Relaxed structures from a DFT study of a vacancy of W in free-standing monolayer WS2 (2H) under 2% biaxial compression

They can include metastable forms and reference structures, such as a clean host or a free molecule. Learned potentials proposed many of the starting structures, and made any amorphous part.

A slab (S72W35, charge -2, net moment 2 μB), relaxed in HSE06:
107
Lattice="18.5744 0 0 -9.2872 16.0859 0 0 0 19" pbc="T T F"
S 0.001 1.847 7.922
S 3.059 1.76 7.941
S 6.182 1.784 7.923
S 9.286 1.787 7.921
S 12.391 1.785 7.918
S 15.516 1.764 7.93
S -1.551 4.503 7.912
S 1.552 4.501 7.915
S 4.638 4.46 7.921
S 7.737 4.467 7.922
S 10.836 4.468 7.92
S 13.936 4.462 7.917
S 6.192 7.149 7.922
S -3.097 7.159 7.916
S 0 7.167 7.913
S 3.096 7.158 7.917
S 9.287 7.152 7.922
S 12.382 7.15 7.921
S -4.638 9.828 7.92
S -1.546 9.833 7.917
S 1.545 9.832 7.917
S 4.637 9.826 7.918
S 7.743 9.839 7.923
S 10.832 9.84 7.924
S -6.169 12.497 7.927
S -3.085 12.504 7.919
S -0.002 12.508 7.917
S 3.082 12.503 7.914
S 6.167 12.493 7.919
S 9.29 12.556 7.945
S -4.62 15.178 7.926
S -1.543 15.188 7.919
S 1.539 15.188 7.916
S 4.614 15.177 7.916
S 7.696 15.166 7.935
S -7.712 15.175 7.966
W -1.508 2.714 9.487
W 1.508 2.714 9.493
W 4.628 2.672 9.501
W 7.735 2.679 9.5
W 10.839 2.679 9.497
W 13.947 2.672 9.494
W -3.099 5.377 9.495
W 0 5.389 9.495
W 3.099 5.377 9.498
W 6.188 5.359 9.5
W 9.287 5.362 9.499
W 12.387 5.359 9.497
W -4.641 8.044 9.499
W 4.641 8.044 9.5
W 7.74 8.047 9.501
W 10.835 8.047 9.501
W -1.547 8.051 9.498
W 1.547 8.051 9.499
W -6.18 10.713 9.503
W -3.089 10.721 9.501
W 0 10.724 9.499
W 3.088 10.721 9.499
W 6.18 10.713 9.5
W 9.287 10.741 9.504
W -7.692 13.422 9.512
W -4.621 13.391 9.506
W -1.542 13.4 9.501
W 1.541 13.4 9.499
W 4.62 13.391 9.498
W 7.691 13.422 9.501
W -6.184 16.034 9.51
W 6.184 16.034 9.493
W -3.081 16.081 9.502
W 0 16.083 9.499
W 3.08 16.081 9.497
S 0 1.823 11.037
S 3.055 1.769 11.062
S 6.183 1.786 11.079
S 9.288 1.788 11.077
S 12.394 1.786 11.074
S 15.52 1.765 11.052
S -1.549 4.495 11.073
S 1.548 4.498 11.076
S 4.637 4.462 11.078
S 7.738 4.467 11.078
S 10.838 4.466 11.076
S 13.938 4.459 11.074
S 6.191 7.148 11.078
S 9.287 7.15 11.078
S 12.383 7.147 11.077
S -3.095 7.155 11.079
S 0 7.163 11.081
S 3.095 7.157 11.081
S -4.636 9.824 11.083
S -1.545 9.831 11.082
S 1.545 9.831 11.082
S 4.636 9.826 11.082
S 7.741 9.838 11.08
S 10.832 9.837 11.081
S -6.164 12.491 11.088
S -3.081 12.502 11.087
S 0.001 12.508 11.082
S 3.082 12.504 11.083
S 6.164 12.494 11.08
S 9.284 12.553 11.067
S -7.688 15.162 11.081
S -4.613 15.178 11.086
S -1.54 15.188 11.082
S 1.542 15.189 11.08
S 4.618 15.18 11.076
S 7.7 15.169 11.053

A slab (S72W35, charge -2, net moment 4 μB), relaxed in HSE06:
107
Lattice="18.5744 0 0 -9.2872 16.0859 0 0 0 19" pbc="T T F"
S 3.095 1.789 7.928
S 6.197 1.788 7.92
S 9.295 1.787 7.921
S 12.397 1.782 7.921
S 15.514 1.76 7.933
S -1.529 4.455 7.918
S 1.55 4.477 7.913
S 4.648 4.472 7.92
S 7.747 4.471 7.921
S 10.845 4.468 7.922
S 13.946 4.458 7.922
S -3.092 7.144 7.922
S -0.001 7.149 7.92
S 3.095 7.15 7.919
S 6.195 7.154 7.921
S 9.293 7.155 7.921
S 12.388 7.151 7.922
S -4.648 9.837 7.922
S -1.553 9.829 7.92
S 1.54 9.827 7.918
S 4.635 9.826 7.918
S 7.741 9.84 7.92
S 10.835 9.844 7.922
S -6.196 12.536 7.915
S -3.099 12.512 7.921
S -0.008 12.508 7.919
S 3.08 12.502 7.916
S 6.17 12.499 7.917
S 9.279 12.547 7.931
S -4.643 15.19 7.91
S -1.55 15.192 7.92
S 1.542 15.187 7.919
S 4.628 15.178 7.919
S 7.708 15.165 7.914
S 0.041 1.723 7.97
S -7.804 15.268 7.988
W 6.192 -0.001 9.5
W -1.509 2.668 9.5
W 1.553 2.703 9.501
W 4.652 2.686 9.5
W 7.747 2.681 9.499
W 10.846 2.678 9.499
W 13.951 2.668 9.499
W -3.082 5.354 9.5
W 0.006 5.364 9.5
W 3.098 5.367 9.5
W 6.197 5.366 9.499
W 9.296 5.365 9.499
W 12.395 5.36 9.5
W -4.64 8.045 9.5
W -1.548 8.043 9.5
W 1.545 8.043 9.5
W 4.641 8.043 9.499
W 7.743 8.05 9.499
W 10.84 8.051 9.499
W -6.193 10.741 9.5
W -3.098 10.725 9.5
W -0.006 10.722 9.5
W 3.085 10.718 9.499
W 6.179 10.717 9.498
W 9.286 10.741 9.499
W -7.734 13.437 9.5
W -4.644 13.411 9.5
W -1.551 13.404 9.5
W 1.538 13.398 9.499
W 4.623 13.391 9.498
W 7.705 13.415 9.496
W 6.193 16.047 9.496
W -6.173 16.083 9.501
W -0.001 16.083 9.499
W 3.087 16.076 9.499
S 0.043 1.726 11.036
S -7.8 15.268 11.016
S 3.097 1.79 11.072
S 6.197 1.789 11.078
S 9.295 1.787 11.078
S 12.397 1.781 11.077
S 15.514 1.757 11.065
S -1.529 4.455 11.083
S 1.551 4.478 11.088
S 4.649 4.473 11.079
S 7.747 4.471 11.077
S 10.845 4.468 11.077
S 13.945 4.458 11.077
S -3.092 7.144 11.078
S -0.001 7.15 11.081
S 3.095 7.151 11.08
S 6.196 7.154 11.077
S 9.293 7.155 11.077
S 12.387 7.15 11.078
S -4.648 9.837 11.078
S -1.552 9.829 11.08
S 1.541 9.827 11.08
S 4.636 9.827 11.079
S 7.741 9.84 11.077
S 10.834 9.845 11.077
S -6.197 12.535 11.086
S -3.099 12.512 11.08
S -0.007 12.508 11.08
S 3.081 12.503 11.082
S 6.171 12.5 11.077
S 9.277 12.548 11.065
S -4.642 15.19 11.09
S -1.549 15.192 11.079
S 1.543 15.187 11.079
S 4.63 15.178 11.077
S 7.718 15.17 11.068

A slab (S72W35, charge -2), relaxed in HSE06:
107
Lattice="18.5744 0 0 -9.2872 16.0859 0 0 0 19" pbc="T T F"
S 6.166 1.778 7.925
S 9.278 1.785 7.921
S 12.381 1.786 7.915
S 15.491 1.78 7.915
S 0 1.877 7.901
S 4.625 4.448 7.921
S -1.556 4.5 7.917
S 1.546 4.519 7.909
S 7.728 4.46 7.92
S 10.83 4.465 7.919
S 13.929 4.466 7.918
S 6.186 7.142 7.917
S 9.283 7.145 7.917
S 12.38 7.147 7.919
S -3.098 7.158 7.916
S -0.003 7.172 7.912
S 3.095 7.162 7.915
S -4.638 9.825 7.917
S -1.544 9.833 7.917
S 1.549 9.837 7.913
S 4.643 9.833 7.911
S 7.74 9.831 7.914
S 10.833 9.832 7.92
S -6.175 12.498 7.931
S -3.08 12.499 7.918
S 0.006 12.51 7.915
S 3.097 12.512 7.911
S 6.193 12.511 7.916
S 9.294 12.533 7.929
S -4.607 15.165 7.922
S -1.538 15.186 7.921
S 1.549 15.19 7.915
S 4.641 15.191 7.915
S 3.02 1.737 7.961
S -7.694 15.17 7.96
S 7.769 15.21 7.953
W -1.555 2.702 9.483
W 1.456 2.742 9.491
W 4.609 2.66 9.501
W 7.724 2.673 9.5
W 10.831 2.678 9.497
W 13.933 2.673 9.493
W -3.103 5.378 9.497
W 0 5.397 9.494
W 3.096 5.38 9.497
W 6.177 5.352 9.497
W 9.28 5.357 9.497
W 12.379 5.359 9.497
W -4.644 8.043 9.499
W 4.642 8.049 9.494
W 7.735 8.04 9.494
W 10.831 8.041 9.497
W -1.549 8.053 9.498
W 1.547 8.056 9.496
W -6.18 10.709 9.5
W -3.088 10.717 9.501
W 0.005 10.726 9.497
W 3.096 10.728 9.493
W 6.188 10.721 9.492
W 9.282 10.729 9.497
W -7.725 13.387 9.514
W -4.613 13.387 9.507
W -1.537 13.397 9.501
W 1.552 13.403 9.495
W 4.64 13.402 9.492
W 7.733 13.435 9.497
W -6.184 15.975 9.512
W -3.08 16.076 9.504
W 0.005 16.081 9.499
W 3.091 16.084 9.494
W 6.215 16.064 9.489
S 3.015 1.746 11.042
S 0.001 1.836 11.04
S 7.767 15.207 11.036
S 6.168 1.781 11.079
S 9.281 1.785 11.077
S 12.384 1.784 11.075
S 15.498 1.778 11.062
S -1.552 4.488 11.068
S 1.543 4.514 11.079
S 4.625 4.452 11.075
S 7.728 4.463 11.075
S 10.83 4.465 11.076
S 13.93 4.462 11.074
S 6.186 7.144 11.072
S 9.281 7.146 11.074
S 12.378 7.146 11.076
S -3.097 7.156 11.081
S -0.002 7.17 11.081
S 3.097 7.164 11.076
S -4.638 9.823 11.082
S -1.541 9.833 11.081
S 1.553 9.838 11.078
S 4.644 9.834 11.074
S 7.735 9.83 11.074
S 10.83 9.829 11.076
S -6.169 12.487 11.082
S -3.075 12.496 11.087
S 0.011 12.51 11.08
S 3.1 12.512 11.075
S 6.188 12.509 11.07
S 9.283 12.525 11.077
S -7.664 15.145 11.099
S -4.599 15.164 11.093
S -1.533 15.185 11.082
S 1.553 15.189 11.077
S 4.644 15.191 11.069

A slab (S72W35, charge -1, net moment 1 μB), relaxed in HSE06:
107
Lattice="18.5744 0 0 -9.2872 16.0859 0 0 0 19" pbc="T T F"
S 0.001 1.947 7.821
S 15.515 1.744 7.949
S 12.39 1.776 7.949
S -1.561 4.532 7.909
S 1.56 4.532 7.909
S 4.643 4.457 7.941
S 13.931 4.458 7.94
S -3.106 7.172 7.94
S 0 7.189 7.927
S 3.105 7.172 7.94
S 3.059 1.743 7.952
S 6.183 1.776 7.95
S 9.287 1.783 7.955
S 7.739 4.463 7.953
S 10.834 4.463 7.953
S 9.287 7.15 7.964
S 6.197 7.15 7.958
S 12.377 7.151 7.958
S -4.65 9.838 7.963
S -1.552 9.846 7.951
S 1.551 9.846 7.951
S 4.65 9.838 7.963
S 7.746 9.837 7.98
S 10.828 9.838 7.98
S -6.203 12.514 7.997
S -3.099 12.51 7.965
S -0.001 12.515 7.958
S 3.097 12.51 7.964
S 6.202 12.513 7.996
S 9.287 12.536 8.02
S -4.634 15.172 7.972
S -1.547 15.186 7.959
S 1.545 15.186 7.958
S 4.631 15.171 7.97
S -7.785 15.216 8.069
S 7.776 15.21 8.058
W -1.502 2.728 9.458
W 1.502 2.728 9.461
W 4.622 2.664 9.518
W 7.732 2.675 9.531
W 10.842 2.675 9.531
W 13.952 2.664 9.517
W -3.101 5.38 9.51
W 0 5.398 9.491
W 3.101 5.38 9.51
W 6.186 5.354 9.528
W 9.287 5.355 9.535
W 12.388 5.354 9.528
W -4.645 8.045 9.535
W 4.644 8.045 9.534
W 7.739 8.038 9.547
W 10.835 8.038 9.547
W -1.549 8.055 9.522
W 1.548 8.056 9.522
W -3.094 10.723 9.542
W 0 10.728 9.535
W 3.094 10.723 9.542
W -1.546 13.401 9.542
W 1.545 13.401 9.542
W 6.209 16.012 9.548
W -3.089 16.083 9.539
W 0 16.082 9.537
W 3.088 16.083 9.538
W -6.187 10.714 9.558
W 6.186 10.714 9.558
W 9.287 10.724 9.573
W -7.735 13.407 9.607
W -4.631 13.396 9.56
W 4.63 13.396 9.559
W 7.734 13.407 9.605
W -6.21 16.013 9.553
S 0.001 1.781 10.963
S 3.024 1.779 11.065
S 6.172 1.789 11.109
S 9.287 1.788 11.111
S 12.403 1.789 11.108
S 15.55 1.778 11.061
S -1.539 4.489 11.066
S 1.539 4.491 11.067
S 4.626 4.454 11.096
S 7.733 4.461 11.11
S 10.841 4.461 11.11
S 13.948 4.454 11.096
S 6.185 7.136 11.116
S 9.287 7.136 11.123
S 12.389 7.136 11.115
S -3.092 7.151 11.104
S 0 7.158 11.097
S 3.091 7.151 11.104
S -4.635 9.82 11.127
S -1.544 9.828 11.115
S 1.544 9.828 11.115
S 4.634 9.82 11.127
S 7.733 9.816 11.139
S 10.841 9.816 11.139
S -6.166 12.488 11.149
S -3.083 12.503 11.131
S 0 12.508 11.122
S 3.083 12.503 11.131
S 6.165 12.489 11.149
S -4.62 15.186 11.132
S -1.543 15.192 11.12
S 1.543 15.192 11.12
S 4.621 15.187 11.129
S 9.286 12.506 11.171
S -7.685 15.161 11.179
S 7.692 15.165 11.169

A slab (S72W35, charge +1, net moment 1 μB), relaxed in rev-vdW-DF2:
107
Lattice="18.6587 0 0 -9.3293 16.1589 0 0 0 19" pbc="T T F"
S 0.04 1.781 7.903
S 3.113 1.8 7.866
S 6.231 1.801 7.877
S 9.34 1.798 7.885
S 12.452 1.79 7.893
S 15.583 1.758 7.91
S -1.547 4.488 7.881
S 1.565 4.519 7.867
S 4.676 4.497 7.878
S 7.785 4.493 7.885
S 10.892 4.487 7.888
S 14.003 4.475 7.888
S -3.11 7.18 7.882
S 0 7.188 7.878
S 3.114 7.19 7.882
S 6.227 7.187 7.887
S 9.334 7.185 7.888
S 12.44 7.179 7.886
S -4.668 9.876 7.882
S -1.558 9.875 7.882
S 1.552 9.876 7.886
S 4.659 9.872 7.891
S 7.775 9.881 7.894
S 10.878 9.882 7.887
S -6.22 12.575 7.876
S -3.109 12.567 7.876
S -0.003 12.567 7.885
S 3.101 12.563 7.893
S 6.199 12.553 7.908
S 9.311 12.6 7.904
S 4.653 15.249 7.91
S -7.79 15.3 7.902
S -4.646 15.257 7.864
S -1.55 15.262 7.88
S 1.552 15.257 7.89
S 7.78 15.25 7.955
W 6.224 0.008 9.475
W 9.328 0.002 9.485
W 12.427 -0.001 9.495
W -1.51 2.683 9.479
W 1.555 2.719 9.457
W 4.666 2.694 9.471
W 7.782 2.695 9.481
W 10.894 2.692 9.488
W 14.017 2.679 9.491
W -3.107 5.383 9.481
W 0.006 5.393 9.475
W 3.122 5.392 9.478
W 6.227 5.39 9.483
W 9.337 5.388 9.486
W 12.448 5.383 9.486
W -4.665 8.08 9.482
W -1.556 8.079 9.481
W 1.554 8.079 9.482
W 4.667 8.077 9.487
W 7.779 8.083 9.489
W 10.887 8.084 9.486
W -3.114 10.774 9.48
W -0.006 10.771 9.484
W 3.102 10.768 9.491
W 6.212 10.757 9.496
W 9.328 10.791 9.491
W 12.434 10.777 9.48
W -7.769 13.5 9.473
W -4.663 13.47 9.472
W -1.559 13.467 9.481
W 1.546 13.462 9.49
W 4.645 13.452 9.503
W 7.736 13.48 9.514
W 6.229 16.113 9.518
W -6.21 16.152 9.455
S 0.033 1.742 11
S -7.847 15.33 10.97
S 3.1 1.792 11.057
S 6.221 1.799 11.075
S 9.333 1.798 11.084
S 12.448 1.796 11.09
S 15.587 1.779 11.084
S -1.541 4.489 11.073
S 1.561 4.5 11.074
S 4.671 4.488 11.077
S 7.781 4.49 11.082
S 10.892 4.489 11.085
S 14.006 4.483 11.084
S -3.108 7.18 11.08
S -0.001 7.182 11.08
S 3.109 7.181 11.082
S 6.225 7.181 11.086
S 9.336 7.183 11.086
S 12.443 7.181 11.083
S -4.668 9.879 11.08
S -1.562 9.874 11.081
S 1.545 9.87 11.086
S 4.654 9.864 11.092
S 7.78 9.876 11.091
S 10.887 9.883 11.084
S 6.19 12.539 11.102
S -6.219 12.584 11.072
S -3.116 12.57 11.078
S -0.012 12.566 11.085
S 3.09 12.557 11.097
S 9.332 12.6 11.083
S 4.631 15.248 11.099
S 7.714 15.214 11.136
S -4.665 15.262 11.071
S -1.56 15.263 11.079
S 1.541 15.258 11.09

A slab (S72W35), relaxed in rev-vdW-DF2:
107
Lattice="18.6587 0 0 -9.3293 16.1589 0 0 0 19" pbc="T T F"
S 3.095 1.789 7.797
S 6.227 1.794 7.834
S -0.008 1.851 7.797
S 1.557 4.531 7.825
S 4.666 4.496 7.835
S -0.001 7.198 7.847
S -6.212 12.545 7.845
S -3.095 12.558 7.844
S -7.722 15.22 7.779
S -4.625 15.243 7.82
S -1.536 15.256 7.849
S 9.34 1.795 7.863
S 12.453 1.787 7.885
S 15.573 1.751 7.913
S -1.569 4.503 7.852
S 7.779 4.491 7.854
S 10.887 4.484 7.868
S 13.994 4.472 7.872
S -3.114 7.186 7.857
S 3.114 7.2 7.851
S 6.224 7.191 7.863
S 9.327 7.185 7.867
S 12.435 7.178 7.865
S -4.662 9.868 7.855
S -1.55 9.877 7.856
S 1.562 9.885 7.865
S 4.669 9.887 7.878
S 7.773 9.89 7.883
S 10.871 9.882 7.869
S 0.013 12.569 7.865
S 3.123 12.576 7.889
S 6.228 12.587 7.929
S 9.301 12.608 7.906
S 1.569 15.259 7.878
S 4.687 15.26 7.931
S 7.886 15.324 8.07
W 6.228 0 9.433
W 1.513 2.695 9.375
W 4.647 2.683 9.414
W 7.77 2.692 9.447
W -0.001 5.399 9.435
W 3.114 5.394 9.436
W 6.216 5.383 9.448
W -7.753 13.491 9.442
W -4.654 13.458 9.43
W -6.24 16.122 9.368
W 9.329 -0.001 9.462
W 12.431 0.001 9.493
W -1.522 2.7 9.454
W 10.887 2.692 9.47
W 14.008 2.685 9.486
W -3.116 5.395 9.457
W 9.328 5.385 9.461
W 12.44 5.383 9.466
W -4.665 8.079 9.458
W -1.555 8.083 9.454
W 1.554 8.083 9.454
W 4.664 8.08 9.463
W 7.775 8.082 9.469
W 10.882 8.082 9.464
W -6.215 10.763 9.454
W -3.107 10.771 9.452
W 0 10.773 9.461
W 3.108 10.773 9.478
W 6.217 10.765 9.492
W 9.329 10.788 9.481
W -1.553 13.464 9.452
W 1.554 13.464 9.478
W 4.656 13.461 9.516
W 7.76 13.5 9.556
W 6.243 16.128 9.561
S -7.837 15.29 10.932
S -0.005 1.739 10.95
S 3.061 1.765 10.97
S 6.195 1.793 11.029
S -1.547 4.507 11.041
S 1.553 4.474 11.012
S 4.652 4.468 11.03
S 7.765 4.483 11.05
S 0.001 7.179 11.049
S -6.203 12.568 11.034
S -3.113 12.571 11.046
S -4.681 15.267 11.006
S -1.567 15.262 11.049
S 9.317 1.798 11.057
S 12.437 1.802 11.081
S 15.581 1.809 11.089
S 10.881 4.491 11.064
S 14 4.495 11.067
S -3.107 7.188 11.056
S 3.105 7.172 11.05
S 6.216 7.17 11.057
S 9.33 7.178 11.063
S 12.44 7.183 11.06
S -4.66 9.876 11.055
S -1.557 9.874 11.055
S 1.547 9.867 11.064
S 4.655 9.859 11.077
S 7.78 9.87 11.079
S 10.892 9.878 11.064
S 6.196 12.536 11.112
S -0.011 12.566 11.063
S 3.09 12.556 11.091
S 9.358 12.591 11.082
S 1.536 15.26 11.078
S 4.625 15.255 11.114
S 7.683 15.207 11.221

A slab (S72W35, charge -1, net moment 1 μB), relaxed in rev-vdW-DF2:
107
Lattice="18.6587 0 0 -9.3293 16.1589 0 0 0 19" pbc="T T F"
S 3.111 1.798 7.835
S -7.749 15.247 7.837
S 0 1.816 7.852
S 6.23 1.797 7.858
S 9.34 1.796 7.875
S 12.456 1.79 7.891
S 15.585 1.752 7.917
S -1.561 4.502 7.869
S 1.559 4.509 7.857
S 4.67 4.497 7.858
S 7.782 4.493 7.87
S 10.892 4.487 7.88
S 14.002 4.475 7.882
S -3.11 7.185 7.872
S 0 7.19 7.865
S 3.111 7.191 7.866
S 6.225 7.19 7.875
S 9.332 7.188 7.878
S 12.439 7.181 7.878
S -4.661 9.871 7.87
S -1.553 9.875 7.87
S 1.554 9.877 7.875
S 4.66 9.877 7.882
S 7.777 9.891 7.888
S 10.876 9.887 7.878
S -6.209 12.554 7.862
S -3.101 12.563 7.862
S 0.003 12.566 7.874
S 3.104 12.565 7.888
S 6.203 12.565 7.912
S 9.308 12.62 7.91
S 4.655 15.249 7.915
S -4.644 15.256 7.852
S -1.545 15.258 7.865
S 1.555 15.257 7.883
S 7.779 15.264 7.987
W 3.098 0 9.422
W 1.549 2.683 9.428
W 4.663 2.692 9.446
W 6.229 0 9.455
W 9.327 -0.001 9.473
W -1.49 2.699 9.466
W 7.777 2.694 9.465
W 10.892 2.692 9.479
W 14.016 2.684 9.488
W -3.111 5.394 9.473
W 0 5.396 9.458
W 3.115 5.394 9.458
W 6.222 5.388 9.465
W 9.333 5.389 9.473
W 12.446 5.384 9.477
W -4.661 8.081 9.472
W -1.553 8.082 9.469
W 1.554 8.08 9.468
W 4.662 8.078 9.473
W 7.777 8.087 9.477
W 10.886 8.087 9.475
W -6.213 10.767 9.468
W -3.106 10.773 9.467
W -0.003 10.771 9.472
W 3.101 10.767 9.482
W 6.208 10.76 9.49
W 9.332 10.796 9.483
W -7.737 13.519 9.456
W -4.656 13.461 9.453
W -1.555 13.464 9.467
W 1.546 13.461 9.482
W 4.64 13.452 9.505
W 7.731 13.489 9.526
W 6.218 16.11 9.53
W 3.093 16.155 9.492
S 0.005 1.752 10.994
S 3.095 1.785 11.029
S 1.559 4.48 11.042
S -7.817 15.29 10.979
S -4.673 15.268 11.037
S 6.213 1.796 11.053
S 9.326 1.797 11.069
S 12.447 1.798 11.083
S 15.593 1.785 11.076
S -1.547 4.502 11.061
S 4.662 4.482 11.054
S 7.774 4.488 11.065
S 10.887 4.49 11.073
S 14.005 4.488 11.077
S -3.106 7.187 11.07
S 0.002 7.18 11.066
S 3.106 7.176 11.066
S 6.221 7.179 11.068
S 9.332 7.184 11.072
S 12.442 7.184 11.071
S -4.66 9.877 11.068
S -1.557 9.874 11.069
S 1.546 9.867 11.074
S 4.653 9.861 11.082
S 7.782 9.881 11.08
S 10.888 9.886 11.073
S 6.186 12.537 11.101
S -6.206 12.57 11.055
S -3.112 12.571 11.063
S -0.012 12.564 11.073
S 3.085 12.553 11.092
S 9.344 12.613 11.069
S 4.62 15.246 11.102
S -1.563 15.261 11.065
S 1.536 15.257 11.083
S 7.675 15.203 11.165

A slab (S72W35, charge -2), relaxed in rev-vdW-DF2:
107
Lattice="18.6587 0 0 -9.3293 16.1589 0 0 0 19" pbc="T T F"
S 3.099 1.786 7.911
S 6.22 1.791 7.908
S 9.336 1.793 7.907
S 12.462 1.788 7.905
S 15.626 1.751 7.941
S -0.006 1.86 7.905
S -1.553 4.54 7.892
S 1.559 4.501 7.916
S 4.665 4.483 7.91
S 7.779 4.485 7.908
S 10.894 4.483 7.907
S 14.012 4.473 7.905
S -3.11 7.198 7.904
S 0.003 7.203 7.899
S 3.112 7.187 7.904
S 6.223 7.18 7.909
S 9.334 7.18 7.908
S 12.445 7.178 7.907
S -4.665 9.882 7.905
S -1.559 9.884 7.903
S 1.55 9.878 7.905
S 4.661 9.871 7.904
S 7.78 9.878 7.91
S 10.888 9.876 7.908
S -6.226 12.572 7.916
S -3.118 12.573 7.908
S -0.01 12.567 7.904
S 3.092 12.554 7.899
S 6.209 12.558 7.916
S 9.332 12.583 7.91
S 4.621 15.233 7.892
S 7.713 15.233 7.904
S -4.672 15.265 7.916
S -1.561 15.258 7.905
S 1.541 15.253 7.904
S -7.847 15.303 7.995
W 1.569 2.69 9.504
W 4.663 2.683 9.507
W 7.779 2.69 9.505
W 10.9 2.685 9.502
W 14.029 2.673 9.498
W -1.459 2.757 9.494
W -3.109 5.405 9.501
W -0.005 5.42 9.501
W 3.115 5.4 9.504
W 6.222 5.383 9.505
W 9.337 5.382 9.504
W 12.454 5.377 9.502
W -4.663 8.087 9.504
W -1.553 8.093 9.503
W 1.556 8.088 9.504
W 4.664 8.08 9.505
W 7.779 8.079 9.505
W 10.89 8.078 9.505
W -6.215 10.77 9.507
W -3.111 10.777 9.506
W -0.005 10.775 9.504
W 3.103 10.767 9.504
W 6.21 10.761 9.505
W 9.338 10.779 9.507
W -7.774 13.502 9.518
W -4.666 13.466 9.511
W -1.56 13.464 9.506
W 1.544 13.457 9.503
W 4.633 13.453 9.501
W 7.783 13.455 9.502
W 6.211 16.044 9.496
W -6.251 16.142 9.519
W 3.094 16.149 9.501
W -3.105 16.157 9.507
W -0.006 16.153 9.504
S 15.628 1.75 11.051
S -0.007 1.848 11.079
S 3.098 1.795 11.108
S 6.223 1.793 11.105
S 9.339 1.793 11.099
S 12.465 1.788 11.095
S -1.552 4.534 11.106
S 1.556 4.502 11.089
S 4.665 4.485 11.101
S 7.78 4.486 11.101
S 10.896 4.482 11.098
S 14.014 4.47 11.095
S -3.109 7.195 11.101
S 0.002 7.201 11.106
S 3.11 7.187 11.105
S 6.223 7.18 11.101
S 9.335 7.178 11.101
S 12.446 7.175 11.099
S -4.663 9.878 11.106
S -1.557 9.882 11.105
S 1.55 9.877 11.104
S 4.661 9.872 11.105
S 7.778 9.877 11.101
S 10.888 9.874 11.105
S -6.22 12.564 11.108
S -3.113 12.57 11.106
S -0.007 12.567 11.105
S 3.094 12.556 11.107
S 6.208 12.561 11.089
S 9.324 12.58 11.107
S 4.626 15.236 11.107
S 7.726 15.241 11.079
S -7.808 15.28 11.081
S -4.661 15.264 11.108
S -1.557 15.258 11.106
S 1.544 15.254 11.101
